Relaxed point defects in Ga2Al4O9 (P-3c1)

Each is one defect in a periodic cell, named by the atoms that it adds and removes. Nearby atoms may have rearranged, and its site needn't be the most stable one. Unless it was free, the lattice is the bulk crystal's, which may come from another functional.

One interstitial N atom (Al32Ga16NO72, charge -3), loosely relaxed in r2SCAN:
121
Lattice="9.669 0 0 4.8345 8.3736 0 0 0 13.1524" pbc="T T T"
Al 12.125 6.938 0.177
Al 9.611 2.789 0.251
Al 7.234 6.991 0.259
Al 4.912 2.651 0.449
O 3.038 0.125 1.1
O 7.859 0.116 1.071
O 0.903 1.439 1.086
O 3.114 2.623 1.057
O 7.976 2.62 1.084
O 10.339 4.296 1.071
O 5.561 4.354 1.101
O 3.389 5.615 1.09
O 8.225 5.656 1.089
O 5.583 6.839 1.096
O 10.472 6.782 1.08
Ga 4.899 0.099 1.695
Ga 9.605 0.005 1.911
Ga 12.067 4.184 1.901
N 5.506 1.844 2.021
Ga 7.305 4.207 1.975
Al 2.369 1.372 2.476
Al 4.863 5.598 2.453
Al 9.707 5.643 2.46
Al 7.22 1.423 2.559
O 8.908 1.345 3.32
O 11.294 2.887 3.285
O 3.994 4.158 3.278
O 8.872 4.264 3.302
O 11.364 5.502 3.302
O 6.498 5.579 3.311
O 4.066 7.043 3.304
O 8.913 7.083 3.291
O 6.301 8.361 3.306
O 11.28 8.327 3.419
O 6.749 3.05 3.498
O 3.73 1.315 3.626
Al 4.964 2.614 3.623
Al 7.268 7.017 4.146
Al 9.667 2.847 4.155
Al 12.106 6.946 4.183
Ga 4.831 0.021 4.627
Ga 0.009 0.014 4.691
Ga 2.485 4.139 4.684
Ga 7.238 4.246 4.813
O 5.628 1.583 5.462
O 10.451 1.563 5.516
O 10.382 4.086 5.527
O 8.048 5.765 5.538
O 12.865 5.754 5.512
O 5.804 6.949 5.536
O 10.641 6.937 5.537
O 8.263 2.766 5.563
O 5.553 4.156 5.613
O 7.941 8.221 5.57
O 12.809 8.267 5.564
O 3.3 2.816 5.682
Al 2.433 1.396 6.362
Al 7.247 1.413 6.35
Al 4.839 5.609 6.378
Al 9.699 5.59 6.365
Al 4.827 2.82 6.72
Al 9.682 2.792 6.828
Al 7.272 6.991 6.844
Al 12.088 6.996 6.833
O 1.726 0.123 7.671
O 6.557 0.124 7.681
O 3.89 1.443 7.677
O 8.707 1.453 7.676
O 1.618 2.616 7.708
O 6.481 2.629 7.665
O 4.175 4.333 7.69
O 8.988 4.305 7.677
O 11.142 5.622 7.665
O 6.313 5.658 7.706
O 4.076 6.826 7.669
O 8.919 6.805 7.684
Ga 0.013 0.012 8.492
Ga 2.436 4.176 8.467
Ga 7.247 4.178 8.498
Ga 4.821 0 8.564
Al 2.426 1.401 9.037
Al 7.246 1.389 9.023
Al 4.851 5.577 9.032
Al 9.666 5.579 9.034
O 3.163 2.924 9.806
O 10.439 7.022 9.845
O 8.118 8.353 9.826
O 13.02 8.355 9.809
O 0.774 1.324 9.892
O 5.616 1.328 9.922
O 8.015 2.852 9.871
O 5.722 4.182 9.886
O 10.54 4.187 9.88
O 3.199 5.505 9.853
O 8.019 5.503 9.887
O 5.617 7.04 9.877
Al 12.098 6.936 10.627
Al 9.661 2.789 10.723
Al 7.284 6.999 10.724
Al 4.784 2.803 10.768
Ga 2.418 4.152 11.265
Ga 7.232 4.191 11.265
Ga 4.821 8.339 11.257
Ga 4.901 0.104 11.464
O 3.759 1.643 11.802
O 11.658 8.108 11.88
O 8.883 1.542 12.067
O 6.285 2.776 12.093
O 11.042 2.759 12.084
O 4.143 4.078 12.082
O 8.952 4.076 12.087
O 11.32 5.691 12.076
O 6.514 5.752 12.097
O 3.96 6.854 12.084
O 8.72 6.95 12.086
O 6.543 8.246 12.087
Al 7.206 1.308 12.837
Al 2.367 1.419 12.898
Al 4.867 5.53 12.937
Al 9.67 5.575 12.929
O 5.424 0.857 13.148

One interstitial N atom (Al32Ga16NO72, charge -1), loosely relaxed in r2SCAN:
121
Lattice="9.669 0 0 4.8345 8.3736 0 0 0 13.1524" pbc="T T T"
Al 9.664 2.767 0.237
Al 7.233 6.938 0.207
Al 12.086 6.954 0.232
Al 4.811 2.751 0.273
O 3.088 2.654 0.928
O 3.065 0.073 0.953
O 8.204 5.585 1.047
O 7.939 0.09 1.06
O 0.943 1.411 1.067
O 5.81 1.399 1.065
O 8.013 2.61 1.075
O 5.505 4.275 1.094
O 10.36 4.272 1.074
O 3.379 5.615 1.068
O 5.588 6.794 1.064
O 10.433 6.773 1.06
Ga 2.454 4.16 1.929
Ga 7.25 4.166 1.916
Ga 9.638 8.278 1.861
Ga 14.48 8.364 1.907
Al 2.395 1.35 2.423
Al 9.686 5.513 2.447
Al 4.854 5.629 2.446
Al 7.234 1.383 2.468
O 4.18 2.195 2.967
N 3.961 0.813 3.244
O 8.906 1.324 3.293
O 1.661 2.843 3.286
O 6.588 2.904 3.343
O 8.819 4.141 3.292
O 6.503 5.508 3.292
O 11.326 5.492 3.293
O 8.894 6.848 3.317
O 13.736 7.067 3.286
O 6.296 8.323 3.272
O 11.287 8.34 3.304
O 3.963 4.402 3.392
Al 9.693 2.762 4.133
Al 7.28 6.983 4.124
Al 12.104 6.956 4.132
Al 4.95 3.023 4.234
Ga 4.872 0.004 4.669
Ga 2.432 4.19 4.672
Ga 7.345 4.206 4.675
Ga 4.842 8.356 4.665
O 10.462 1.545 5.498
O 5.628 1.595 5.51
O 8.253 2.738 5.523
O 3.415 2.771 5.529
O 10.377 4.067 5.512
O 8.032 5.724 5.548
O 12.854 5.751 5.537
O 5.801 6.924 5.517
O 10.645 6.936 5.517
O 12.796 8.259 5.527
O 5.592 4.115 5.56
O 7.939 8.213 5.553
Al 2.447 1.382 6.329
Al 7.27 1.397 6.344
Al 4.842 5.6 6.366
Al 9.687 5.58 6.352
Al 4.85 2.78 6.846
Al 9.689 2.781 6.814
Al 7.26 6.97 6.82
Al 12.094 6.979 6.815
O 1.736 0.108 7.671
O 6.57 0.113 7.661
O 3.881 1.43 7.663
O 8.716 1.435 7.664
O 1.666 2.618 7.655
O 6.5 2.623 7.675
O 4.161 4.294 7.673
O 8.999 4.288 7.667
O 6.292 5.632 7.682
O 11.13 5.623 7.665
O 4.069 6.809 7.672
O 8.914 6.8 7.676
Ga 2.421 4.175 8.487
Ga 7.263 4.182 8.487
Ga 4.84 8.362 8.484
Ga 9.675 8.358 8.488
Al 2.416 1.379 9.014
Al 7.255 1.385 9.022
Al 4.836 5.564 9.03
Al 9.672 5.568 9.022
O 0.757 1.31 9.852
O 5.604 1.309 9.863
O 3.184 2.843 9.863
O 8.02 2.845 9.87
O 5.723 4.165 9.868
O 10.554 4.171 9.861
O 3.181 5.494 9.864
O 8.016 5.493 9.865
O 5.592 7.028 9.863
O 10.437 7.031 9.867
O 8.137 8.355 9.857
O 12.966 8.355 9.865
Al 4.836 2.769 10.726
Al 9.669 2.772 10.71
Al 7.243 6.962 10.7
Al 12.082 6.953 10.713
Ga 9.663 8.348 11.248
Ga 14.479 8.353 11.241
Ga 2.415 4.157 11.253
Ga 7.244 4.16 11.253
O 4.068 1.532 12.047
O 11.091 2.709 12.032
O 8.698 6.893 12.049
O 6.54 8.23 12.025
O 8.885 1.533 12.07
O 6.282 2.723 12.078
O 8.978 4.047 12.07
O 4.152 4.053 12.058
O 6.469 5.715 12.068
O 11.313 5.715 12.067
O 13.528 6.903 12.068
O 11.394 8.229 12.07
Al 2.399 1.363 12.878
Al 7.24 1.372 12.93
Al 4.82 5.548 12.92
Al 9.662 5.55 12.916

One interstitial N atom (Al32Ga16NO72, charge +1, atomic moments summing to 1.6 μB), loosely relaxed in r2SCAN:
121
Lattice="9.669 0 0 4.8345 8.3736 0 0 0 13.1524" pbc="T T T"
Al 9.593 2.846 0.271
Al 7.225 6.962 0.262
Al 12.093 6.968 0.251
Al 4.884 2.851 0.351
O 3.045 0.127 1.1
O 7.928 0.11 1.095
O 5.813 1.457 1.13
O 3.16 2.606 1.06
O 7.983 2.647 1.102
O 5.534 4.332 1.113
O 10.337 4.321 1.112
O 3.378 5.608 1.078
O 8.211 5.643 1.099
O 5.582 6.814 1.112
O 10.425 6.838 1.075
O 0.858 1.48 1.171
Ga 4.815 0.006 1.925
Ga 12.074 4.183 1.925
Ga 7.264 4.208 1.961
Ga 14.466 8.353 1.962
Al 2.412 1.394 2.525
Al 7.246 1.401 2.478
Al 4.833 5.59 2.468
Al 9.672 5.593 2.466
O 1.522 0 3.318
O 6.361 0.001 3.306
O 4.071 1.336 3.303
O 8.888 1.327 3.326
O 6.487 2.871 3.312
O 11.323 2.868 3.312
O 3.948 4.181 3.288
O 8.788 4.194 3.309
O 6.486 5.519 3.311
O 11.323 5.521 3.299
O 13.73 7.045 3.309
O 8.9 7.06 3.296
Al 4.841 2.801 4.154
Al 9.667 2.795 4.155
Al 7.254 6.98 4.152
Al 12.083 6.982 4.15
Ga 4.847 0.004 4.683
Ga 9.669 0.005 4.701
Ga 2.424 4.195 4.684
Ga 7.261 4.191 4.693
O 5.61 1.561 5.515
O 10.443 1.56 5.515
O 3.392 2.752 5.507
O 8.225 2.752 5.522
O 5.53 4.076 5.506
O 10.364 4.072 5.507
O 8.03 5.748 5.508
O 12.863 5.747 5.507
O 5.81 6.939 5.511
O 10.644 6.935 5.51
O 7.951 8.265 5.509
O 12.777 8.261 5.517
Al 2.428 1.403 6.345
Al 7.263 1.4 6.35
Al 4.848 5.588 6.337
Al 9.685 5.582 6.338
Al 4.85 2.802 6.815
Al 9.686 2.79 6.824
Al 7.267 6.983 6.817
Al 12.103 6.977 6.82
O 1.754 0.12 7.667
O 6.582 0.119 7.667
O 3.885 1.448 7.656
O 8.72 1.446 7.673
O 1.668 2.629 7.663
O 6.495 2.631 7.675
O 4.173 4.313 7.651
O 9.005 4.3 7.665
O 6.308 5.636 7.653
O 11.141 5.619 7.653
O 4.086 6.826 7.661
O 8.923 6.809 7.654
Ga 9.678 8.372 8.424
Ga 0.027 0.011 8.487
Ga 2.444 4.189 8.475
Ga 7.279 4.196 8.472
Al 2.443 1.394 9.017
Al 7.274 1.392 9.023
Al 4.856 5.609 8.992
Al 9.691 5.552 9.006
O 3.234 2.893 9.822
O 5.774 4.243 9.841
O 10.518 6.996 9.828
O 0.803 1.329 9.9
O 5.601 1.321 9.887
O 8.025 2.86 9.879
O 10.573 4.17 9.881
O 3.226 5.488 9.872
O 8.047 5.514 9.873
O 5.614 7.057 9.867
O 8.18 8.331 9.852
O 12.995 8.368 9.873
Al 4.925 2.891 10.608
Al 9.668 2.787 10.732
Al 12.17 6.931 10.713
Al 7.247 6.967 10.717
Ga 9.812 8.151 11.127
Ga 14.481 8.369 11.25
Ga 2.407 4.162 11.258
Ga 7.281 4.205 11.253
O 3.317 1.524 11.7
O 8.89 1.558 12.094
O 6.291 2.754 12.078
O 11.034 2.784 12.142
O 4.161 3.988 12.082
O 8.962 4.092 12.104
O 6.481 5.73 12.087
O 11.322 5.732 12.083
O 8.697 6.922 12.07
O 13.551 6.895 12.077
O 11.461 8.227 12.072
O 6.475 8.217 12.152
N 4.411 1.279 12.29
Al 7.256 1.386 12.936
Al 4.835 5.572 12.93
Al 9.669 5.588 12.946
Al 2.128 1.371 13.081

One interstitial N atom (Al32Ga16NO72, charge +3), loosely relaxed in r2SCAN:
121
Lattice="9.669 0 0 4.8345 8.3736 0 0 0 13.1524" pbc="T T T"
Al 9.667 2.791 0.236
Al 4.832 2.859 0.235
Al 7.191 6.944 0.235
Al 12.143 6.944 0.235
Ga 4.834 0.002 0.702
O 3.016 0.094 1.049
O 10.493 6.75 1.049
O 7.889 0.12 1.113
O 0.936 1.435 1.077
O 5.825 1.529 1.053
O 3.2 2.586 1.114
O 8.023 2.658 1.077
O 5.541 4.326 1.083
O 10.374 4.282 1.076
O 3.391 5.596 1.083
O 8.244 5.665 1.111
O 5.566 6.823 1.083
Ga 9.631 0 1.913
Ga 2.434 4.155 1.913
Ga 7.268 4.219 1.913
Al 2.369 1.355 2.387
Al 7.24 1.456 2.388
Al 4.833 5.583 2.444
Al 9.724 5.561 2.387
N 9.664 8.373 2.805
O 8.857 1.322 3.293
O 1.676 2.823 3.292
O 6.482 2.868 3.295
O 3.967 4.153 3.296
O 8.801 4.226 3.292
O 6.506 5.547 3.296
O 11.326 5.511 3.295
O 13.696 7.048 3.296
O 6.359 8.369 3.294
O 6.148 0.066 3.369
O 4.118 1.098 3.369
O 9.066 7.195 3.363
Al 9.669 2.791 4.139
Al 4.901 2.852 4.21
Al 12.098 6.896 4.206
Al 7.174 7.009 4.205
Ga 9.631 0.01 4.68
Ga 2.425 4.149 4.68
Ga 7.28 4.214 4.68
Ga 4.833 0.005 5.242
O 5.636 1.602 5.546
O 10.418 1.553 5.504
O 3.414 2.702 5.466
O 8.222 2.761 5.504
O 5.544 4.087 5.52
O 10.365 4.061 5.504
O 12.849 5.718 5.518
O 8.038 5.793 5.466
O 5.776 6.947 5.519
O 10.65 6.881 5.546
O 7.883 8.269 5.546
O 12.718 8.255 5.466
Al 2.378 1.425 6.373
Al 7.296 1.416 6.373
Al 9.661 5.536 6.373
Al 4.833 5.584 6.357
Al 9.668 2.792 6.825
Al 4.852 2.816 6.87
Al 7.221 6.982 6.867
Al 12.097 6.952 6.867
O 6.55 0.112 7.637
O 3.88 1.432 7.636
O 8.905 6.833 7.637
O 1.723 0.127 7.683
O 8.701 1.436 7.661
O 1.656 2.633 7.66
O 6.498 2.632 7.684
O 4.143 4.302 7.662
O 8.977 4.306 7.661
O 6.287 5.627 7.663
O 11.114 5.619 7.683
O 4.068 6.822 7.662
Ga 4.833 0.001 8.476
Ga 9.662 0.002 8.498
Ga 2.418 4.182 8.497
Ga 7.254 4.193 8.498
Al 2.401 1.394 9.036
Al 7.256 1.41 9.036
Al 4.833 5.583 9.019
Al 9.676 5.57 9.035
O 8.099 0 9.894
O 5.592 1.335 9.863
O 10.419 1.324 9.871
O 3.2 2.829 9.894
O 8.019 2.875 9.872
O 5.736 4.211 9.863
O 10.564 4.177 9.87
O 3.193 5.486 9.861
O 8.033 5.545 9.893
O 10.443 7.049 9.863
O 5.569 7.051 9.863
O 8.133 8.365 9.863
Al 4.868 2.827 10.692
Al 9.667 2.792 10.706
Al 12.098 6.929 10.691
Al 7.202 6.991 10.693
Ga 4.832 0.001 11.101
Ga 9.647 0.007 11.241
Ga 2.418 4.166 11.241
Ga 7.266 4.201 11.241
O 6.277 2.766 12.047
O 11.34 5.74 12.046
O 6.548 8.241 12.047
O 8.898 1.559 12.078
O 11.118 2.741 12.078
O 4.146 4.053 12.081
O 8.985 4.072 12.078
O 6.498 5.753 12.081
O 13.519 6.94 12.08
O 4.091 1.456 12.183
O 8.774 7.003 12.178
O 11.297 8.287 12.183
Al 2.354 1.383 12.892
Al 7.27 1.454 12.893
Al 9.707 5.536 12.89
Al 4.832 5.582 12.913

One interstitial N atom (Al32Ga16NO72, charge -2, atomic moments summing to 0.8 μB), loosely relaxed in r2SCAN:
121
Lattice="9.669 0 0 4.8345 8.3736 0 0 0 13.1524" pbc="T T T"
O 5.442 0.798 0.044
Al 9.63 2.791 0.246
Al 12.109 6.955 0.185
Al 4.846 2.704 0.326
Al 7.245 6.991 0.264
O 3.046 0.128 1.112
O 7.879 0.118 1.082
O 0.921 1.445 1.089
O 3.113 2.634 1.067
O 8.013 2.626 1.084
O 10.337 4.29 1.091
O 5.53 4.368 1.089
O 3.381 5.632 1.096
O 8.21 5.634 1.097
O 5.591 6.844 1.101
O 10.464 6.767 1.095
Ga 4.881 0.073 1.781
N 5.624 1.825 1.767
Ga 9.631 0.013 1.908
Ga 7.245 4.164 1.936
Ga 12.074 4.194 1.905
Al 4.846 5.594 2.448
Al 9.673 5.611 2.448
Al 2.414 1.394 2.472
Al 7.238 1.411 2.545
O 1.502 0.006 3.311
O 8.905 1.338 3.322
O 11.304 2.877 3.304
O 3.96 4.189 3.303
O 8.808 4.219 3.312
O 6.49 5.548 3.312
O 11.327 5.506 3.314
O 8.908 7.075 3.287
O 13.736 7.052 3.306
O 11.244 8.343 3.394
O 3.911 1.346 3.508
O 6.584 2.954 3.476
Al 4.847 2.788 4.137
Al 7.263 7.006 4.137
Al 9.667 2.816 4.153
Al 12.096 6.96 4.169
Ga 4.839 0.014 4.646
Ga 0.01 0.006 4.683
Ga 2.426 4.181 4.678
Ga 7.261 4.221 4.732
O 5.608 1.567 5.536
O 10.45 1.563 5.513
O 8.242 2.758 5.547
O 5.522 4.095 5.548
O 10.366 4.082 5.524
O 8.035 5.756 5.523
O 12.857 5.751 5.513
O 5.804 6.936 5.521
O 10.637 6.937 5.532
O 7.942 8.244 5.541
O 12.799 8.266 5.548
O 3.376 2.789 5.576
Al 2.434 1.4 6.358
Al 7.256 1.405 6.368
Al 4.837 5.592 6.362
Al 9.683 5.595 6.367
Al 4.838 2.8 6.831
Al 9.679 2.794 6.827
Al 7.268 6.988 6.828
Al 12.088 6.994 6.833
O 1.734 0.121 7.663
O 6.564 0.123 7.684
O 3.884 1.44 7.681
O 8.713 1.453 7.67
O 1.647 2.629 7.666
O 6.492 2.638 7.682
O 4.166 4.319 7.672
O 8.99 4.306 7.673
O 6.306 5.634 7.671
O 11.137 5.625 7.661
O 4.081 6.819 7.66
O 8.911 6.813 7.675
Ga 0.019 0.007 8.491
Ga 2.427 4.185 8.483
Ga 7.261 4.189 8.516
Ga 9.667 8.364 8.571
Al 2.43 1.398 9.04
Al 7.255 1.388 9.039
Al 4.854 5.584 9.028
Al 9.668 5.582 9.038
O 3.169 2.914 9.809
O 3.201 5.505 9.847
O 10.443 7.022 9.85
O 13.029 8.352 9.802
O 0.778 1.333 9.878
O 5.615 1.33 9.912
O 8.02 2.855 9.876
O 5.72 4.188 9.878
O 10.547 4.185 9.87
O 8.02 5.511 9.883
O 5.629 7.041 9.866
O 8.134 8.365 9.85
Al 12.109 6.939 10.635
Al 4.795 2.806 10.739
Al 9.665 2.791 10.727
Al 7.285 7.001 10.733
Ga 2.422 4.158 11.266
Ga 7.238 4.192 11.271
Ga 4.823 8.351 11.256
Ga 4.908 0.091 11.463
O 3.812 1.673 11.86
O 11.657 8.129 11.867
O 8.887 1.546 12.072
O 6.277 2.771 12.09
O 11.058 2.761 12.081
O 4.148 4.085 12.089
O 8.961 4.08 12.085
O 11.323 5.696 12.079
O 6.512 5.754 12.094
O 8.719 6.946 12.093
O 13.622 6.867 12.076
O 6.549 8.254 12.09
Al 7.2 1.323 12.871
Al 2.369 1.417 12.909
Al 4.864 5.557 12.937
Al 9.672 5.577 12.934

One interstitial N atom (Al32Ga16NO72, atomic moments summing to 0.8 μB), loosely relaxed in r2SCAN:
121
Lattice="9.669 0 0 4.8345 8.3736 0 0 0 13.1524" pbc="T T T"
Al 9.645 2.759 0.224
Al 7.226 6.921 0.204
Al 12.082 6.938 0.222
Al 4.805 2.744 0.259
O 3.063 0.056 0.988
O 0.909 1.379 1.045
O 3.098 2.594 1.002
O 7.909 0.079 1.071
O 5.78 1.376 1.067
O 7.997 2.599 1.077
O 5.497 4.258 1.106
O 10.351 4.256 1.071
O 3.372 5.596 1.077
O 8.207 5.584 1.056
O 5.581 6.781 1.07
O 10.434 6.753 1.057
Ga 9.629 8.25 1.841
Ga 2.428 4.152 1.918
Ga 7.25 4.169 1.914
Ga 14.44 8.328 1.901
Al 2.278 1.313 2.331
Al 9.689 5.527 2.435
Al 4.845 5.605 2.448
Al 7.232 1.396 2.46
O 4.426 2.14 2.967
N 3.881 0.981 3.293
O 8.906 1.314 3.286
O 1.683 2.825 3.268
O 8.842 4.164 3.298
O 6.504 5.51 3.292
O 11.326 5.498 3.29
O 8.898 6.945 3.27
O 13.719 7.058 3.285
O 6.312 8.316 3.267
O 11.189 8.369 3.286
O 6.628 2.928 3.355
O 3.969 4.345 3.398
Al 9.708 2.76 4.13
Al 7.264 6.972 4.132
Al 12.079 6.975 4.132
Al 5.012 3.06 4.304
Ga 4.855 0.018 4.709
Ga 2.44 4.202 4.679
Ga 7.384 4.217 4.682
Ga 4.838 8.362 4.67
O 10.471 1.55 5.487
O 5.634 1.61 5.507
O 8.264 2.741 5.523
O 3.441 2.778 5.513
O 10.387 4.07 5.504
O 8.053 5.755 5.519
O 12.86 5.76 5.532
O 5.808 6.934 5.511
O 10.644 6.94 5.505
O 7.94 8.237 5.531
O 12.779 8.266 5.502
O 5.63 4.14 5.591
Al 2.448 1.399 6.334
Al 7.277 1.403 6.35
Al 4.848 5.616 6.377
Al 9.696 5.583 6.356
Al 9.692 2.784 6.815
Al 7.266 6.981 6.826
Al 12.098 6.983 6.818
Al 4.855 2.787 6.88
O 1.672 2.626 7.647
O 1.741 0.115 7.665
O 6.572 0.116 7.654
O 3.885 1.431 7.66
O 8.721 1.435 7.659
O 6.507 2.625 7.681
O 4.163 4.303 7.675
O 8.999 4.294 7.656
O 6.3 5.645 7.686
O 11.132 5.627 7.66
O 4.073 6.819 7.668
O 8.917 6.809 7.668
Ga 2.423 4.181 8.488
Ga 7.266 4.189 8.489
Ga 4.846 8.367 8.486
Ga 9.68 8.359 8.491
Al 2.417 1.379 9.017
Al 7.257 1.384 9.026
Al 4.839 5.568 9.036
Al 9.67 5.568 9.023
O 0.761 1.31 9.855
O 5.603 1.306 9.864
O 3.183 2.841 9.864
O 8.018 2.846 9.868
O 5.72 4.165 9.873
O 10.554 4.169 9.858
O 3.183 5.492 9.867
O 8.017 5.492 9.866
O 5.592 7.031 9.868
O 10.436 7.028 9.865
O 8.138 8.353 9.859
O 12.968 8.353 9.866
Al 4.833 2.764 10.722
Al 9.666 2.769 10.704
Al 7.244 6.958 10.698
Al 12.081 6.952 10.708
Ga 2.411 4.154 11.246
Ga 9.662 8.34 11.242
Ga 14.48 8.347 11.241
Ga 7.239 4.152 11.25
O 11.094 2.706 12.045
O 6.543 8.219 12.037
O 4.06 1.522 12.054
O 8.878 1.525 12.069
O 6.273 2.714 12.083
O 4.137 4.037 12.078
O 8.971 4.037 12.07
O 6.466 5.704 12.075
O 11.311 5.707 12.065
O 8.694 6.891 12.057
O 13.527 6.898 12.076
O 11.388 8.22 12.069
Al 2.399 1.355 12.854
Al 7.231 1.359 12.919
Al 4.816 5.538 12.921
Al 9.659 5.539 12.904

One interstitial N atom (Al32Ga16NO72, charge +2, atomic moments summing to 0.8 μB), loosely relaxed in r2SCAN:
121
Lattice="9.669 0 0 4.8345 8.3736 0 0 0 13.1524" pbc="T T T"
Al 4.865 2.823 0.187
Al 9.644 2.8 0.193
Al 7.269 7.022 0.19
Al 12.083 7.005 0.205
O 10.269 4.322 1.048
O 5.597 4.389 1.003
O 5.605 6.932 1.003
O 7.936 0.137 1.062
O 3.11 0.167 1.07
O 0.999 1.512 1.081
O 5.786 1.474 1.099
O 8.005 2.64 1.076
O 3.407 5.65 1.061
O 8.212 5.682 1.059
O 10.446 6.817 1.081
O 3.221 2.736 1.154
Ga 11.937 4.28 1.772
Ga 9.668 0.109 1.886
Ga 7.309 4.224 1.874
Ga 9.675 8.366 1.902
Al 4.956 5.838 2.28
Al 7.25 1.366 2.411
Al 9.646 5.596 2.432
Al 2.427 1.387 2.463
N 4.56 3.369 2.685
O 4.097 4.408 3.216
O 6.488 5.519 3.245
O 1.523 0.001 3.279
O 8.903 1.34 3.269
O 1.718 2.913 3.293
O 8.774 4.179 3.277
O 11.361 5.473 3.257
O 8.897 7.01 3.297
O 13.75 7.084 3.256
O 11.204 8.35 3.29
O 4.051 1.193 3.367
O 6.497 2.813 3.358
Al 9.658 2.779 4.135
Al 7.238 6.968 4.142
Al 12.116 6.958 4.123
Al 4.946 2.471 4.377
Ga 7.265 4.177 4.693
Ga 9.661 8.214 4.7
Ga 4.842 8.355 4.677
Ga 11.996 4.143 4.769
O 12.879 5.671 5.444
O 10.443 1.546 5.476
O 3.405 2.709 5.472
O 8.201 2.703 5.496
O 5.521 3.978 5.486
O 10.303 4.042 5.504
O 8.013 5.72 5.497
O 10.663 6.844 5.491
O 5.795 6.888 5.476
O 7.928 8.216 5.51
O 12.782 8.208 5.495
O 5.608 1.395 5.602
Al 4.842 5.535 6.332
Al 7.283 1.336 6.378
Al 2.412 1.356 6.35
Al 9.651 5.551 6.372
Al 9.659 2.762 6.826
Al 12.089 6.942 6.824
Al 7.242 6.952 6.821
Al 4.839 2.762 6.918
O 1.722 0.092 7.648
O 1.656 2.613 7.632
O 6.281 5.591 7.633
O 11.123 5.595 7.646
O 4.07 6.781 7.635
O 8.905 6.796 7.646
O 6.581 0.072 7.675
O 3.857 1.417 7.665
O 8.711 1.413 7.651
O 6.495 2.599 7.669
O 4.141 4.278 7.651
O 8.98 4.277 7.657
Ga 2.408 4.165 8.487
Ga 7.256 4.17 8.484
Ga 4.83 8.345 8.475
Ga 9.672 8.346 8.485
Al 2.411 1.382 9.021
Al 7.25 1.381 9.034
Al 4.828 5.573 9.01
Al 9.668 5.573 9.026
O 8.014 5.509 9.849
O 5.595 7.042 9.844
O 5.592 1.321 9.865
O 10.431 1.329 9.858
O 3.176 2.854 9.859
O 8.011 2.852 9.862
O 5.715 4.181 9.854
O 10.555 4.181 9.859
O 12.847 5.507 9.857
O 10.43 7.038 9.864
O 8.14 8.371 9.858
O 12.976 8.369 9.861
Al 4.828 2.793 10.688
Al 9.662 2.795 10.687
Al 7.25 6.978 10.676
Al 12.082 6.98 10.69
Ga 4.83 0.021 11.235
Ga 9.667 0.014 11.215
Ga 7.249 4.195 11.222
Ga 12.079 4.197 11.223
O 6.491 5.768 12.039
O 13.527 6.951 12.047
O 6.565 8.278 12.047
O 4.058 1.584 12.091
O 8.908 1.565 12.073
O 6.287 2.753 12.062
O 11.132 2.767 12.088
O 4.146 4.085 12.061
O 8.972 4.082 12.055
O 11.32 5.747 12.08
O 8.704 6.958 12.061
O 11.389 8.274 12.071
Al 4.837 5.613 12.814
Al 2.403 1.39 12.877
Al 7.247 1.407 12.892
Al 9.65 5.606 12.878
